Relaxed surfaces of HfTi2C2Si (P63/mmc)

Miller indices refer to the conventional cell with roughly a = 3.1 Å, c = 17.8 Å. A slab's termination, or an adsorbate's site, needn't be the most stable one. Unless it was free, the lattice is the bulk crystal's, which may come from another functional.

A (10-10) slab (16 C, 8 Hf, 8 Si and 16 Ti atoms), relaxed in r2SCAN:
48
Lattice="3.1557 0 0 0 17.9596 0 0 0 28.6647" pbc="T T F"
Si 0 4.49 7.906
Ti 1.578 2.523 8.647
Ti 1.578 6.457 8.647
C 0 1.311 9.272
C 0 7.669 9.272
Hf 1.578 9.009 10.25
Hf 1.578 17.931 10.25
Si 1.578 4.49 10.359
C 0 10.434 11.126
C 0 16.505 11.126
Ti 0 2.43 11.171
Ti 0 6.549 11.171
C 1.578 1.327 12.031
C 1.578 7.653 12.031
Ti 1.578 11.465 12.067
Ti 1.578 15.474 12.067
Si 0 4.49 12.815
Hf 0 9 12.98
Si 0 13.47 12.95
Hf 0 17.939 12.98
Ti 1.578 2.499 13.844
Ti 1.578 6.481 13.844
C 1.578 10.406 13.893
C 1.578 16.533 13.893
C 0 1.426 14.772
C 0 7.553 14.772
Ti 0 11.479 14.821
Ti 0 15.461 14.821
Hf 1.578 0.021 15.685
Si 1.578 4.49 15.715
Hf 1.578 8.959 15.685
Si 1.578 13.47 15.85
Ti 0 2.485 16.598
Ti 0 6.495 16.598
C 0 10.306 16.633
C 0 16.633 16.633
C 1.578 1.454 17.539
C 1.578 7.525 17.539
Ti 1.578 11.41 17.494
Ti 1.578 15.529 17.494
Si 0 13.47 18.305
Hf 0 0.029 18.415
Hf 0 8.951 18.415
C 1.578 10.291 19.392
C 1.578 16.648 19.392
Ti 0 11.503 20.018
Ti 0 15.436 20.018
Si 1.578 13.47 20.759

A (10-10) slab with Hf2 beyond the crystal's formula (16 C, 10 Hf, 8 Si and 16 Ti atoms), relaxed in r2SCAN:
50
Lattice="3.1557 0 0 0 17.9596 0 0 0 25.9318" pbc="T T F"
Hf 0 9.087 7.559
Hf 0 17.853 7.559
Si 0 4.49 7.954
Ti 1.578 2.438 8.439
Ti 1.578 6.542 8.439
C 1.578 10.411 8.382
C 1.578 16.528 8.382
C 0 1.283 9.254
C 0 7.697 9.254
Ti 0 11.496 9.352
Ti 0 15.444 9.352
Si 1.578 4.49 10.113
Hf 1.578 9.031 10.249
Si 1.578 13.47 10.195
Hf 1.578 17.909 10.249
Ti 0 2.455 11.092
Ti 0 6.525 11.092
C 0 10.445 11.164
C 0 16.495 11.164
C 1.578 1.394 12.031
C 1.578 7.586 12.031
Ti 1.578 11.514 12.102
Ti 1.578 15.425 12.102
Si 0 4.49 12.791
Hf 0 0 12.966
Hf 0 8.98 12.966
Si 0 13.47 13.141
Ti 1.578 2.534 13.83
Ti 1.578 6.446 13.83
C 1.578 10.374 13.901
C 1.578 16.566 13.901
C 0 1.465 14.768
C 0 7.515 14.768
Ti 0 11.434 14.84
Ti 0 15.505 14.84
Hf 1.578 0.051 15.683
Si 1.578 4.49 15.737
Hf 1.578 8.929 15.683
Si 1.578 13.47 15.819
Ti 0 2.516 16.579
Ti 0 6.464 16.579
C 0 10.263 16.678
C 0 16.677 16.678
Ti 1.578 11.418 17.493
Ti 1.578 15.521 17.493
C 1.578 1.431 17.55
C 1.578 7.549 17.55
Si 0 13.47 17.978
Hf 0 0.107 18.373
Hf 0 8.873 18.373

A (10-10) slab with Si6Ti2 beyond the crystal's formula (32 C, 16 Hf, 22 Si and 34 Ti atoms), relaxed in r2SCAN:
104
Lattice="6.3115 0 0 0 17.9596 0 0 0 28.6647" pbc="T T F"
Si 0.307 4.491 7.747
Si 2.846 4.49 7.729
Ti 1.577 2.391 8.528
Ti 1.576 6.593 8.524
Ti 4.726 2.686 8.657
Ti 4.723 6.299 8.655
C 3.171 1.359 9.273
C 6.289 1.382 9.262
C 3.171 7.627 9.254
C 6.289 7.605 9.268
Ti 0.033 14.826 9.793
Si 0.02 11.961 9.897
Si 1.602 4.493 10.045
Hf 4.722 0.026 10.211
Hf 1.597 8.982 10.241
Hf 4.716 8.954 10.202
Hf 1.59 17.956 10.246
Si 2.005 13.397 10.416
Si 4.376 13.406 10.354
Si 4.732 4.492 10.497
C 6.309 16.483 11.041
C 3.159 10.343 11.14
C 6.311 10.437 11.055
C 3.161 16.603 11.117
Ti 0.009 2.474 11.167
Ti 3.146 2.484 11.172
Ti 0.009 6.506 11.168
Ti 3.145 6.494 11.178
C 4.736 1.347 12.015
C 1.575 1.356 12.021
C 1.573 7.63 12.017
C 4.74 7.637 12.007
Ti 4.693 15.493 12.045
Ti 1.607 11.427 12.096
Ti 4.699 11.441 12.066
Ti 1.618 15.501 12.065
Si 3.142 13.467 12.83
Si 3.218 4.488 12.898
Si 6.259 4.49 12.896
Hf -0.001 17.93 12.949
Hf 3.157 8.966 12.977
Hf 6.309 8.993 12.957
Hf 3.154 17.955 12.978
Si 0.026 13.499 13.06
Ti 4.739 2.474 13.844
Ti 1.572 2.482 13.852
Ti 1.578 6.485 13.858
Ti 4.734 6.492 13.862
C 1.576 10.375 13.908
C 4.736 10.39 13.897
C 4.733 16.548 13.895
C 1.578 16.558 13.898
C 0 1.401 14.767
C 3.157 1.411 14.77
C 0.002 7.584 14.757
C 3.154 7.57 14.768
Ti -0.001 11.475 14.807
Ti 3.155 11.468 14.803
Ti 0.006 15.477 14.813
Ti 3.151 15.486 14.821
Si 1.552 4.46 15.605
Hf 1.578 0.029 15.716
Hf 4.735 0.005 15.686
Hf 1.58 8.967 15.708
Hf 4.733 8.994 15.688
Si 4.748 4.493 15.835
Si 1.63 13.47 15.768
Si 4.671 13.472 15.767
Ti 3.196 2.466 16.619
Ti 6.271 2.459 16.6
Ti 3.19 6.519 16.599
Ti 6.283 6.533 16.569
C 0.005 10.329 16.647
C 0.003 16.604 16.644
C 3.153 16.613 16.65
C 3.149 10.323 16.658
C 4.728 1.357 17.548
C 4.731 7.617 17.524
Ti 1.569 11.453 17.497
Ti 4.745 11.465 17.487
Ti 1.569 15.486 17.498
Ti 4.744 15.476 17.493
C 1.58 1.477 17.624
C 1.579 7.523 17.61
Si 5.884 4.562 18.248
Si 3.158 13.468 18.168
Si 3.514 4.554 18.31
Hf 6.299 0.004 18.419
Hf 6.292 8.977 18.424
Hf 3.174 9.005 18.463
Hf 3.167 17.934 18.454
Si 6.288 13.466 18.619
Si 1.558 5.998 18.768
Ti 1.544 3.134 18.872
C 4.718 10.333 19.411
C 1.6 10.354 19.396
C 1.6 16.578 19.403
C 4.719 16.601 19.392
Ti 3.166 11.66 20.01
Ti 3.163 15.274 20.008
Ti 0.002 11.366 20.14
Ti 0.001 15.568 20.137
Si 1.271 13.468 20.918
Si 5.043 13.47 20.936
